Relaxed surfaces of InCrO3 (R3c)

Miller indices refer to the conventional cell with roughly a = 5.2 Å, c = 13.8 Å. A slab's termination, or an adsorbate's site, needn't be the most stable one. Unless it was free, the lattice is the bulk crystal's, which may come from another functional.

A (11-20) slab with H2O added as an adsorbate (16 Cr, 2 H, 16 In and 49 O atoms), relaxed in r2SCAN with the first 24 atoms held:
83
Lattice="-5.0251 7.5914 0 -5.9612 -7.5914 0 0 0 24.3756" pbc="T T F"
O -4.875 -3.442 6.21
O -6.327 0.134 6.179
O -0.836 0.133 6.178
O -4.406 4.149 6.21
O -8.505 1.886 6.417
O -3.011 1.887 6.416
In -5.602 -5.63 6.903
In -5.134 1.963 6.903
In -5.256 -1.542 6.957
In -4.787 6.05 6.956
Cr -3.228 -3.861 7.071
Cr -8.04 0.177 7.072
Cr -2.548 0.178 7.072
Cr -2.759 3.731 7.071
O -8.398 -1.899 7.405
O -2.905 -1.899 7.405
O -6.965 -4.467 8.018
O -9.882 0.251 8.006
O -4.39 0.251 8.005
O -6.498 3.124 8.018
O -4.17 -4.38 8.637
O -3.7 3.213 8.637
O -7.253 0.286 8.784
O -1.76 0.285 8.783
O -5.775 -1.961 8.979
O -5.315 5.635 8.978
In -7.975 -1.695 9.527
In -2.49 -1.689 9.527
Cr -5.75 -3.836 9.597
Cr -5.288 3.757 9.583
Cr -5.449 -0.071 9.661
In -7.711 2.143 9.684
In -2.214 2.141 9.667
Cr -4.986 7.523 9.655
O -5.983 -5.763 10.243
O -5.529 1.834 10.245
O -7.524 -3.501 10.52
O -7.071 4.102 10.526
O -9.4 -0.642 10.682
O -3.903 -0.646 10.685
O -6.658 -0.679 11.183
O -1.163 -0.666 11.201
O -4.757 -3.504 11.315
O -4.261 4.095 11.265
O -8.208 1.836 11.718
O -2.738 1.825 11.677
In -5.4 -5.428 12.235
Cr -8.223 -0.107 12.214
Cr -2.732 -0.083 12.225
In -4.947 2.216 12.229
Cr -2.506 3.758 12.247
Cr -2.977 -3.791 12.277
In -4.767 5.866 12.311
In -5.267 -1.719 12.352
O -8.514 -1.98 12.79
O -3.089 -1.94 12.845
O -4.605 0.326 13.087
O -6.291 3.599 13.118
O -6.785 -4.146 13.153
O -10.019 0.338 13.163
O -4.147 -4.407 13.946
O -7.266 0.019 13.947
O -3.741 3.128 13.88
O -1.781 0.114 13.963
O -4.744 5.679 14.468
O -5.302 -1.839 14.587
Cr -5.984 -3.81 14.824
Cr -5.472 0.269 14.783
Cr -5.564 3.876 14.817
Cr -5.947 -7.526 14.881
In -8.487 -1.693 14.896
In -3.094 -1.475 14.93
In -8.179 1.67 14.944
In -2.462 1.926 15.033
O -6.119 2.017 15.317
O -6.321 -5.648 15.358
O -7.634 -3.384 15.665
O -3.822 0.373 15.749
O -9.245 0.075 15.833
O -6.896 4.745 15.833
H -6.162 5.995 16.488
O -0.883 -0.607 16.626
H -5.264 7.066 17.339

A (11-20) slab with H2O added as an adsorbate (16 Cr, 2 H, 16 In and 49 O atoms), relaxed in r2SCAN with the first 24 atoms held:
83
Lattice="-5.0251 7.5914 0 -5.9612 -7.5914 0 0 0 24.3756" pbc="T T F"
O -4.875 -3.442 6.21
O -6.327 0.134 6.179
O -0.836 0.133 6.178
O -4.406 4.149 6.21
O -8.505 1.886 6.417
O -3.011 1.887 6.416
In -5.602 -5.63 6.903
In -5.134 1.963 6.903
In -5.256 -1.542 6.957
In -4.787 6.05 6.956
Cr -3.228 -3.861 7.071
Cr -8.04 0.177 7.072
Cr -2.548 0.178 7.072
Cr -2.759 3.731 7.071
O -8.398 -1.899 7.405
O -2.905 -1.899 7.405
O -6.965 -4.467 8.018
O -9.882 0.251 8.006
O -4.39 0.251 8.005
O -6.498 3.124 8.018
O -4.17 -4.38 8.637
O -3.7 3.213 8.637
O -7.253 0.286 8.784
O -1.76 0.285 8.783
O -5.779 -1.959 8.982
O -5.312 5.637 8.977
In -7.974 -1.69 9.534
In -2.49 -1.689 9.528
Cr -5.75 -3.833 9.597
Cr -5.29 3.761 9.577
Cr -5.451 -0.071 9.662
In -7.712 2.141 9.675
In -2.214 2.143 9.665
Cr -4.982 7.52 9.659
O -5.991 -5.764 10.242
O -5.525 1.834 10.228
O -7.517 -3.499 10.535
O -7.069 4.102 10.517
O -9.396 -0.655 10.697
O -3.903 -0.642 10.688
O -6.655 -0.666 11.201
O -1.165 -0.669 11.199
O -4.781 -3.491 11.314
O -4.254 4.095 11.262
O -8.226 1.825 11.682
O -2.75 1.83 11.676
In -5.436 -5.416 12.235
Cr -8.217 -0.093 12.247
Cr -2.73 -0.079 12.215
In -4.949 2.211 12.203
Cr -8.452 -3.826 12.254
Cr -2.995 -3.813 12.268
In -4.766 5.849 12.308
In -5.263 -1.71 12.368
O -8.495 -1.979 12.831
O -3.076 -1.941 12.85
O -10.047 0.298 13.12
O -4.61 0.34 13.101
O -6.302 3.569 13.107
O -6.86 -4.258 13.269
O -4.157 -4.476 13.805
O -3.792 3.153 13.894
O -7.302 0.093 14.009
O -1.768 0.136 13.959
O -4.796 5.66 14.483
O -5.288 -1.823 14.58
Cr -10.921 0.066 14.795
Cr -5.496 0.334 14.793
Cr -5.527 3.84 14.776
Cr -5.795 -3.89 14.929
In -8.416 -1.739 14.939
In -3.119 -1.352 14.899
In -2.386 2.039 14.988
In -8.28 1.733 15.134
O -6.278 -5.758 15.392
O -6.151 2.057 15.37
O -7.565 -3.448 15.71
O -3.798 0.472 15.739
O -9.288 -0.02 15.832
O -6.991 4.74 15.801
H -7.668 4.179 16.239
O -4.248 -4.227 16.345
H -4.617 -4.536 17.18

A (11-20) slab (16 Cr, 16 In and 48 O atoms), relaxed in r2SCAN with the first 24 atoms held:
80
Lattice="-5.0251 7.5914 0 -5.9612 -7.5914 0 0 0 24.3756" pbc="T T F"
O -4.875 -3.442 6.21
O -6.327 0.134 6.179
O -0.836 0.133 6.178
O -4.406 4.149 6.21
O -8.505 1.886 6.417
O -3.011 1.887 6.416
In -5.602 -5.63 6.903
In -5.134 1.963 6.903
In -5.256 -1.542 6.957
In -4.787 6.05 6.956
Cr -3.228 -3.861 7.071
Cr -8.04 0.177 7.072
Cr -2.548 0.178 7.072
Cr -2.759 3.731 7.071
O -8.398 -1.899 7.405
O -2.905 -1.899 7.405
O -6.965 -4.467 8.018
O -9.882 0.251 8.006
O -4.39 0.251 8.005
O -6.498 3.124 8.018
O -4.17 -4.38 8.637
O -3.7 3.213 8.637
O -7.253 0.286 8.784
O -1.76 0.285 8.783
O -5.78 -1.959 8.979
O -5.312 5.633 8.978
In -7.979 -1.692 9.528
In -2.485 -1.691 9.527
Cr -5.755 -3.833 9.589
Cr -5.287 3.758 9.587
Cr -5.45 -0.072 9.659
In -7.71 2.141 9.673
In -2.216 2.141 9.671
Cr -4.981 7.519 9.658
O -5.991 -5.761 10.236
O -5.524 1.83 10.236
O -7.531 -3.496 10.525
O -7.066 4.097 10.526
O -9.395 -0.648 10.687
O -3.901 -0.648 10.687
O -6.655 -0.674 11.195
O -1.161 -0.673 11.196
O -4.754 -3.493 11.296
O -4.282 4.098 11.288
O -8.231 1.829 11.688
O -2.742 1.827 11.683
In -5.405 -5.408 12.218
Cr -8.216 -0.097 12.227
Cr -2.722 -0.093 12.226
In -4.94 2.189 12.219
In -5.242 -1.716 12.339
Cr -8.009 3.779 12.264
Cr -2.517 3.774 12.26
In -4.777 5.868 12.337
O -8.541 -1.961 12.833
O -3.05 -1.956 12.838
O -10.058 0.313 13.103
O -4.57 0.315 13.099
O -6.332 3.459 13.145
O -6.813 -4.164 13.156
O -4.202 -4.445 13.887
O -3.738 3.147 13.878
O -7.256 0.095 13.961
O -1.762 0.108 13.961
O -5.296 -1.863 14.548
O -4.826 5.727 14.543
Cr -5.902 -7.397 14.791
Cr -6.02 -3.77 14.817
Cr -5.435 0.201 14.789
Cr -5.564 3.831 14.82
In -8.51 -1.593 14.937
In -3.014 -1.572 14.941
In -8.032 1.858 14.996
In -2.522 1.886 14.995
O -6.402 -5.633 15.372
O -5.956 1.964 15.362
O -7.618 -3.274 15.667
O -7.143 4.345 15.677
O -9.255 0.231 15.766
O -3.763 0.256 15.76

A (11-20) slab with NH3 added as an adsorbate (16 Cr, 3 H, 16 In, 1 N and 48 O atoms), relaxed in r2SCAN with the first 24 atoms held:
84
Lattice="-5.0251 7.5914 0 -5.9612 -7.5914 0 0 0 24.3756" pbc="T T F"
O -4.875 -3.442 6.21
O -6.327 0.134 6.179
O -0.836 0.133 6.178
O -4.406 4.149 6.21
O -8.505 1.886 6.417
O -3.011 1.887 6.416
In -5.602 -5.63 6.903
In -5.134 1.963 6.903
In -5.256 -1.542 6.957
In -4.787 6.05 6.956
Cr -3.228 -3.861 7.071
Cr -8.04 0.177 7.072
Cr -2.548 0.178 7.072
Cr -2.759 3.731 7.071
O -8.398 -1.899 7.405
O -2.905 -1.899 7.405
O -6.965 -4.467 8.018
O -9.882 0.251 8.006
O -4.39 0.251 8.005
O -6.498 3.124 8.018
O -4.17 -4.38 8.637
O -3.7 3.213 8.637
O -7.253 0.286 8.784
O -1.76 0.285 8.783
O -5.777 -1.959 8.982
O -5.313 5.634 8.977
In -7.976 -1.692 9.532
In -2.487 -1.691 9.527
Cr -5.752 -3.834 9.598
Cr -5.29 3.756 9.579
Cr -5.451 -0.069 9.66
In -7.712 2.142 9.683
In -2.213 2.141 9.661
Cr -4.981 7.52 9.657
O -5.983 -5.763 10.238
O -5.532 1.834 10.241
O -7.52 -3.5 10.524
O -7.075 4.101 10.528
O -9.395 -0.648 10.693
O -3.903 -0.649 10.686
O -6.653 -0.67 11.196
O -1.163 -0.664 11.195
O -4.777 -3.498 11.332
O -4.26 4.095 11.255
O -8.214 1.829 11.708
O -2.764 1.826 11.658
In -5.386 -5.432 12.223
Cr -8.211 -0.108 12.243
Cr -2.727 -0.073 12.217
In -4.96 2.214 12.227
Cr -2.516 3.753 12.24
Cr -2.985 -3.801 12.29
In -5.236 -1.693 12.35
In -4.783 5.842 12.306
O -8.505 -1.988 12.811
O -3.065 -1.933 12.853
O -10.034 0.302 13.123
O -4.592 0.331 13.091
O -6.295 3.592 13.107
O -6.861 -4.303 13.204
O -4.167 -4.457 13.916
O -1.759 0.165 13.947
O -3.751 3.162 13.861
O -7.285 0.058 13.998
O -4.82 5.705 14.47
O -5.3 -1.865 14.57
Cr -5.902 -7.473 14.792
Cr -5.965 -3.814 14.792
Cr -5.456 0.273 14.786
Cr -5.591 3.879 14.815
In -8.518 -1.721 14.912
In -3.022 -1.449 14.934
In -2.437 1.986 14.983
In -8.183 1.702 15.102
O -6.045 2.007 15.313
O -6.285 -5.674 15.414
O -7.619 -3.405 15.659
O -3.771 0.376 15.745
O -9.309 0 15.823
O -7.004 4.632 15.794
H -7.915 3.599 16.874
N -8.393 2.701 17.1
H -4.32 -4.768 17.423
H -7.873 2.209 17.815

A (11-20) slab with NH3 added as an adsorbate (16 Cr, 3 H, 16 In, 1 N and 48 O atoms), relaxed in r2SCAN with the first 24 atoms held:
84
Lattice="-5.0251 7.5914 0 -5.9612 -7.5914 0 0 0 24.3756" pbc="T T F"
O -4.875 -3.442 6.21
O -6.327 0.134 6.179
O -0.836 0.133 6.178
O -4.406 4.149 6.21
O -8.505 1.886 6.417
O -3.011 1.887 6.416
In -5.602 -5.63 6.903
In -5.134 1.963 6.903
In -5.256 -1.542 6.957
In -4.787 6.05 6.956
Cr -3.228 -3.861 7.071
Cr -8.04 0.177 7.072
Cr -2.548 0.178 7.072
Cr -2.759 3.731 7.071
O -8.398 -1.899 7.405
O -2.905 -1.899 7.405
O -6.965 -4.467 8.018
O -9.882 0.251 8.006
O -4.39 0.251 8.005
O -6.498 3.124 8.018
O -4.17 -4.38 8.637
O -3.7 3.213 8.637
O -7.253 0.286 8.784
O -1.76 0.285 8.783
O -5.777 -1.967 8.978
O -5.311 5.627 8.977
In -7.967 -1.702 9.527
In -2.477 -1.699 9.528
Cr -5.754 -3.838 9.603
Cr -5.289 3.755 9.598
Cr -5.447 -0.08 9.657
In -7.71 2.142 9.664
In -2.213 2.143 9.66
Cr -4.979 7.515 9.657
O -5.997 -5.766 10.241
O -5.53 1.824 10.232
O -7.53 -3.502 10.55
O -7.069 4.092 10.55
O -9.391 -0.675 10.688
O -3.899 -0.674 10.695
O -6.645 -0.674 11.173
O -1.152 -0.672 11.178
O -4.793 -3.498 11.342
O -4.321 4.09 11.328
O -8.285 1.829 11.65
O -2.778 1.825 11.649
In -5.462 -5.43 12.244
Cr -8.196 -0.079 12.202
Cr -2.702 -0.078 12.211
In -4.96 2.149 12.217
Cr -3.015 -3.836 12.279
Cr -2.529 3.751 12.279
In -4.748 5.894 12.334
In -5.233 -1.697 12.355
O -8.523 -1.965 12.885
O -3.032 -1.964 12.898
O -9.993 0.29 13.087
O -4.499 0.287 13.088
O -6.929 -4.369 13.296
O -6.464 3.197 13.259
O -7.114 0.229 13.835
O -4.206 -4.476 13.872
O -1.628 0.266 13.858
O -3.77 3.133 13.864
O -5.657 -1.886 14.475
O -5.182 5.685 14.455
Cr -10.768 0.163 14.801
Cr -5.275 0.183 14.802
Cr -5.515 3.735 14.815
Cr -5.886 -3.859 14.935
In -7.968 -1.581 14.895
In -2.473 -1.503 14.899
In -7.866 1.908 14.903
In -2.335 2.016 14.935
O -6.21 -5.752 15.503
O -5.779 1.886 15.474
O -7.615 -3.454 15.723
O -9.044 0.101 15.683
O -3.576 0.139 15.697
O -7.148 4.198 15.705
H -3.824 -3.513 16.616
N -4.842 -3.583 16.74
H -5.16 -2.756 17.234
H -5.055 -4.389 17.32

A (11-20) slab with NH3 added as an adsorbate (16 Cr, 3 H, 16 In, 1 N and 48 O atoms), relaxed in r2SCAN with the first 24 atoms held:
84
Lattice="-5.0251 7.5914 0 -5.9612 -7.5914 0 0 0 24.3756" pbc="T T F"
O -4.875 -3.442 6.21
O -6.327 0.134 6.179
O -0.836 0.133 6.178
O -4.406 4.149 6.21
O -8.505 1.886 6.417
O -3.011 1.887 6.416
In -5.602 -5.63 6.903
In -5.134 1.963 6.903
In -5.256 -1.542 6.957
In -4.787 6.05 6.956
Cr -3.228 -3.861 7.071
Cr -8.04 0.177 7.072
Cr -2.548 0.178 7.072
Cr -2.759 3.731 7.071
O -8.398 -1.899 7.405
O -2.905 -1.899 7.405
O -6.965 -4.467 8.018
O -9.882 0.251 8.006
O -4.39 0.251 8.005
O -6.498 3.124 8.018
O -4.17 -4.38 8.637
O -3.7 3.213 8.637
O -7.253 0.286 8.784
O -1.76 0.285 8.783
O -5.779 -1.959 8.983
O -5.312 5.635 8.977
In -7.976 -1.688 9.535
In -2.487 -1.693 9.528
Cr -5.751 -3.835 9.6
Cr -5.291 3.757 9.576
Cr -5.451 -0.07 9.659
In -7.713 2.142 9.682
In -2.212 2.142 9.661
Cr -4.981 7.522 9.658
O -5.983 -5.763 10.243
O -5.53 1.833 10.231
O -7.519 -3.499 10.526
O -7.074 4.099 10.526
O -9.394 -0.648 10.698
O -3.905 -0.65 10.685
O -6.654 -0.662 11.201
O -1.168 -0.664 11.192
O -4.776 -3.5 11.329
O -4.255 4.094 11.253
O -8.212 1.827 11.704
O -2.766 1.827 11.66
In -5.382 -5.435 12.231
Cr -2.73 -0.074 12.213
In -4.96 2.205 12.211
Cr -2.511 3.757 12.238
In -5.245 -1.7 12.347
Cr -8.212 -0.099 12.259
Cr -8.014 3.78 12.297
In -4.779 5.844 12.296
O -8.49 -1.987 12.819
O -3.068 -1.938 12.853
O -10.044 0.289 13.118
O -4.6 0.329 13.091
O -6.284 3.6 13.093
O -6.861 -4.302 13.206
O -4.16 -4.465 13.9
O -3.762 3.155 13.866
O -7.308 0.09 14.03
O -1.77 0.155 13.951
O -4.82 5.682 14.454
O -5.308 -1.862 14.566
Cr -5.901 -7.5 14.792
Cr -5.941 -3.836 14.796
Cr -5.472 0.301 14.786
Cr -5.519 3.844 14.771
In -8.494 -1.73 14.923
In -3.075 -1.41 14.909
In -2.421 1.994 14.997
In -8.221 1.704 15.213
O -6.019 2.032 15.296
O -6.266 -5.694 15.392
O -7.619 -3.439 15.65
O -3.78 0.4 15.746
O -9.337 -0.056 15.837
O -6.972 4.693 15.793
H -7.612 4.049 16.346
N -8.417 2.924 16.952
H -4.345 -4.659 17.302
H -7.854 2.553 17.71

A (11-20) slab with NH3 added as an adsorbate (16 Cr, 3 H, 16 In, 1 N and 48 O atoms), relaxed in r2SCAN with the first 24 atoms held:
84
Lattice="-5.0251 7.5914 0 -5.9612 -7.5914 0 0 0 24.3756" pbc="T T F"
O -4.875 -3.442 6.21
O -6.327 0.134 6.179
O -0.836 0.133 6.178
O -4.406 4.149 6.21
O -8.505 1.886 6.417
O -3.011 1.887 6.416
In -5.602 -5.63 6.903
In -5.134 1.963 6.903
In -5.256 -1.542 6.957
In -4.787 6.05 6.956
Cr -3.228 -3.861 7.071
Cr -8.04 0.177 7.072
Cr -2.548 0.178 7.072
Cr -2.759 3.731 7.071
O -8.398 -1.899 7.405
O -2.905 -1.899 7.405
O -6.965 -4.467 8.018
O -9.882 0.251 8.006
O -4.39 0.251 8.005
O -6.498 3.124 8.018
O -4.17 -4.38 8.637
O -3.7 3.213 8.637
O -7.253 0.286 8.784
O -1.76 0.285 8.783
O -5.782 -1.96 8.984
O -5.305 5.631 8.982
In -7.968 -1.684 9.542
In -2.481 -1.698 9.53
Cr -5.755 -3.835 9.601
Cr -5.29 3.75 9.587
Cr -5.45 -0.077 9.665
In -7.712 2.14 9.671
In -2.211 2.146 9.656
Cr -4.984 7.525 9.651
O -5.992 -5.764 10.235
O -5.534 1.827 10.226
O -7.525 -3.494 10.536
O -7.062 4.094 10.545
O -3.911 -0.675 10.69
O -9.382 -0.644 10.712
O -1.176 -0.652 11.165
O -6.648 -0.647 11.22
O -4.786 -3.507 11.326
O -4.3 4.076 11.3
O -2.795 1.818 11.633
O -8.259 1.822 11.671
In -5.4 -5.467 12.227
Cr -2.735 -0.077 12.205
In -4.962 2.146 12.213
In -4.731 5.897 12.242
Cr -3.012 -3.832 12.277
Cr -8.187 -0.065 12.304
Cr -2.524 3.74 12.264
In -5.253 -1.725 12.366
O -8.495 -1.978 12.889
O -3.078 -1.959 12.886
O -9.997 0.272 13.125
O -4.567 0.279 13.105
O -6.892 -4.396 13.227
O -6.447 3.213 13.251
O -1.695 0.273 13.85
O -3.709 3.148 13.817
O -4.189 -4.432 13.858
O -7.275 0.277 14.105
O -5.272 5.68 14.276
O -5.721 -1.941 14.491
Cr -5.42 3.791 14.748
Cr -5.947 -3.971 14.813
Cr -10.898 0.019 14.756
Cr -5.331 0.215 14.837
In -7.96 -1.718 14.911
In -2.563 -1.532 14.892
In -2.403 1.954 15.016
In -7.764 2.228 15.115
O -6.172 -5.82 15.44
O -5.586 1.96 15.431
O -7.608 -3.622 15.704
O -3.597 0.123 15.706
O -7.027 4.258 15.695
O -9.469 -0.646 15.908
H -9.044 0.138 16.454
N -8.532 1.508 16.945
H -9.393 1.969 17.217
H -7.859 1.664 17.687

A (11-20) slab with NH3 added as an adsorbate (16 Cr, 3 H, 16 In, 1 N and 48 O atoms), relaxed in r2SCAN with the first 24 atoms held:
84
Lattice="-5.0251 7.5914 0 -5.9612 -7.5914 0 0 0 24.3756" pbc="T T F"
O -4.875 -3.442 6.21
O -6.327 0.134 6.179
O -0.836 0.133 6.178
O -4.406 4.149 6.21
O -8.505 1.886 6.417
O -3.011 1.887 6.416
In -5.602 -5.63 6.903
In -5.134 1.963 6.903
In -5.256 -1.542 6.957
In -4.787 6.05 6.956
Cr -3.228 -3.861 7.071
Cr -8.04 0.177 7.072
Cr -2.548 0.178 7.072
Cr -2.759 3.731 7.071
O -8.398 -1.899 7.405
O -2.905 -1.899 7.405
O -6.965 -4.467 8.018
O -9.882 0.251 8.006
O -4.39 0.251 8.005
O -6.498 3.124 8.018
O -4.17 -4.38 8.637
O -3.7 3.213 8.637
O -7.253 0.286 8.784
O -1.76 0.285 8.783
O -5.776 -1.967 8.978
O -5.311 5.626 8.977
In -7.966 -1.702 9.527
In -2.476 -1.699 9.529
Cr -5.754 -3.839 9.604
Cr -5.289 3.755 9.598
Cr -5.447 -0.08 9.657
In -7.71 2.142 9.665
In -2.212 2.143 9.66
Cr -4.98 7.515 9.657
O -5.996 -5.765 10.241
O -5.531 1.825 10.232
O -7.529 -3.502 10.549
O -7.069 4.092 10.549
O -9.392 -0.675 10.687
O -3.898 -0.673 10.694
O -6.645 -0.675 11.172
O -1.151 -0.672 11.177
O -4.793 -3.499 11.341
O -4.322 4.089 11.327
O -2.779 1.825 11.648
O -8.284 1.829 11.651
In -5.462 -5.43 12.244
Cr -8.197 -0.08 12.202
Cr -2.701 -0.078 12.211
In -4.96 2.15 12.218
Cr -3.014 -3.836 12.279
Cr -2.53 3.75 12.279
In -4.748 5.895 12.333
In -5.231 -1.696 12.353
O -8.524 -1.967 12.884
O -3.031 -1.963 12.897
O -9.991 0.29 13.087
O -4.498 0.288 13.087
O -6.928 -4.37 13.296
O -6.461 3.202 13.259
O -7.114 0.228 13.834
O -4.203 -4.472 13.872
O -1.628 0.267 13.859
O -3.768 3.132 13.864
O -5.659 -1.883 14.472
O -5.179 5.689 14.456
Cr -10.768 0.163 14.801
Cr -5.276 0.181 14.801
Cr -5.512 3.735 14.817
Cr -5.881 -3.854 14.936
In -7.969 -1.582 14.894
In -2.471 -1.502 14.896
In -7.868 1.904 14.902
In -2.331 2.019 14.934
O -6.203 -5.748 15.5
O -5.78 1.885 15.473
O -7.614 -3.455 15.722
O -9.043 0.101 15.683
O -3.577 0.136 15.698
O -7.139 4.208 15.711
H -3.817 -3.492 16.619
N -4.838 -3.541 16.738
H -5.141 -2.686 17.191
H -5.065 -4.316 17.353

A (11-20) slab with NH3 added as an adsorbate (16 Cr, 3 H, 16 In, 1 N and 48 O atoms), relaxed in r2SCAN with the first 24 atoms held:
84
Lattice="-5.0251 7.5914 0 -5.9612 -7.5914 0 0 0 24.3756" pbc="T T F"
O -4.875 -3.442 6.21
O -6.327 0.134 6.179
O -0.836 0.133 6.178
O -4.406 4.149 6.21
O -8.505 1.886 6.417
O -3.011 1.887 6.416
In -5.602 -5.63 6.903
In -5.134 1.963 6.903
In -5.256 -1.542 6.957
In -4.787 6.05 6.956
Cr -3.228 -3.861 7.071
Cr -8.04 0.177 7.072
Cr -2.548 0.178 7.072
Cr -2.759 3.731 7.071
O -8.398 -1.899 7.405
O -2.905 -1.899 7.405
O -6.965 -4.467 8.018
O -9.882 0.251 8.006
O -4.39 0.251 8.005
O -6.498 3.124 8.018
O -4.17 -4.38 8.637
O -3.7 3.213 8.637
O -7.253 0.286 8.784
O -1.76 0.285 8.783
O -5.776 -1.961 8.981
O -5.313 5.634 8.977
In -7.974 -1.694 9.528
In -2.484 -1.692 9.526
Cr -5.752 -3.837 9.601
Cr -5.288 3.76 9.588
Cr -5.449 -0.071 9.657
In -7.711 2.141 9.677
In -2.213 2.141 9.663
Cr -4.982 7.521 9.656
O -5.987 -5.764 10.243
O -5.528 1.833 10.238
O -7.528 -3.499 10.525
O -7.074 4.097 10.527
O -9.394 -0.642 10.687
O -3.9 -0.648 10.685
O -6.649 -0.672 11.185
O -1.153 -0.665 11.196
O -4.779 -3.508 11.33
O -4.284 4.108 11.286
O -8.225 1.828 11.7
O -2.755 1.825 11.666
In -5.408 -5.451 12.24
Cr -8.212 -0.103 12.221
Cr -2.717 -0.085 12.217
In -4.95 2.199 12.221
Cr -2.52 3.76 12.245
In -5.239 -1.7 12.341
Cr -8.013 3.779 12.271
In -4.755 5.894 12.337
O -8.504 -1.979 12.806
O -3.053 -1.951 12.826
O -4.571 0.322 13.101
O -6.338 3.481 13.149
O -6.847 -4.256 13.192
O -10.012 0.315 13.168
O -4.168 -4.435 13.918
O -7.233 0.044 13.949
O -1.751 0.113 13.948
O -3.749 3.138 13.867
O -4.773 5.68 14.511
O -5.277 -1.856 14.564
Cr -5.982 -3.805 14.814
Cr -5.428 0.239 14.798
Cr -5.574 3.844 14.823
Cr -5.938 -7.503 14.921
In -8.48 -1.657 14.905
In -3.035 -1.521 14.91
In -8.106 1.727 14.954
In -2.44 1.941 14.95
O -6.326 -5.633 15.405
O -6.044 1.974 15.37
O -7.613 -3.341 15.663
O -9.211 0.121 15.829
O -3.745 0.326 15.759
O -7.013 4.554 15.776
N -0.791 -0.481 16.806
H -6.026 6.107 16.817
H -1.607 0.009 17.161
H -5.032 7.303 17.422

A (11-20) slab (16 Cr, 16 In and 48 O atoms), relaxed in r2SCAN with the first 24 atoms held:
80
Lattice="-5.0251 7.5914 0 -5.9612 -7.5914 0 0 0 24.3756" pbc="T T F"
O -4.875 -3.442 6.21
O -6.327 0.134 6.179
O -0.836 0.133 6.178
O -4.406 4.149 6.21
O -8.505 1.886 6.417
O -3.011 1.887 6.416
In -5.602 -5.63 6.903
In -5.134 1.963 6.903
In -5.256 -1.542 6.957
In -4.787 6.05 6.956
Cr -3.228 -3.861 7.071
Cr -8.04 0.177 7.072
Cr -2.548 0.178 7.072
Cr -2.759 3.731 7.071
O -8.398 -1.899 7.405
O -2.905 -1.899 7.405
O -6.965 -4.467 8.018
O -9.882 0.251 8.006
O -4.39 0.251 8.005
O -6.498 3.124 8.018
O -4.17 -4.38 8.637
O -3.7 3.213 8.637
O -7.253 0.286 8.784
O -1.76 0.285 8.783
O -5.778 -1.965 8.978
O -5.31 5.627 8.978
In -7.97 -1.697 9.53
In -2.476 -1.697 9.53
Cr -5.756 -3.836 9.599
Cr -5.287 3.756 9.599
Cr -5.447 -0.079 9.658
In -7.707 2.143 9.661
In -2.214 2.143 9.661
Cr -4.979 7.512 9.658
O -5.996 -5.766 10.229
O -5.528 1.826 10.228
O -7.534 -3.499 10.546
O -7.066 4.093 10.546
O -9.391 -0.671 10.696
O -3.898 -0.671 10.695
O -6.644 -0.671 11.181
O -1.151 -0.672 11.181
O -4.788 -3.498 11.331
O -4.319 4.093 11.33
O -8.275 1.825 11.648
O -2.781 1.825 11.648
In -5.428 -5.448 12.216
Cr -8.194 -0.079 12.22
Cr -2.701 -0.08 12.219
In -4.96 2.143 12.215
In -5.223 -1.697 12.348
Cr -8.034 3.756 12.278
Cr -2.542 3.755 12.278
In -4.755 5.894 12.348
O -8.524 -1.965 12.898
O -3.032 -1.965 12.898
O -10 0.286 13.093
O -4.507 0.286 13.093
O -6.915 -4.379 13.241
O -6.448 3.212 13.24
O -4.218 -4.467 13.86
O -7.138 0.251 13.871
O -1.644 0.25 13.872
O -3.751 3.124 13.857
O -5.651 -1.898 14.474
O -5.181 5.692 14.472
Cr -5.973 -3.862 14.807
Cr -10.787 0.177 14.805
Cr -5.295 0.178 14.805
Cr -5.507 3.731 14.806
In -8.002 -1.543 14.919
In -2.51 -1.542 14.921
In -7.88 1.962 14.973
In -2.386 1.965 14.972
O -6.224 -5.705 15.46
O -5.759 1.887 15.461
O -7.621 -3.443 15.668
O -9.075 0.132 15.698
O -3.583 0.134 15.697
O -7.152 4.151 15.668
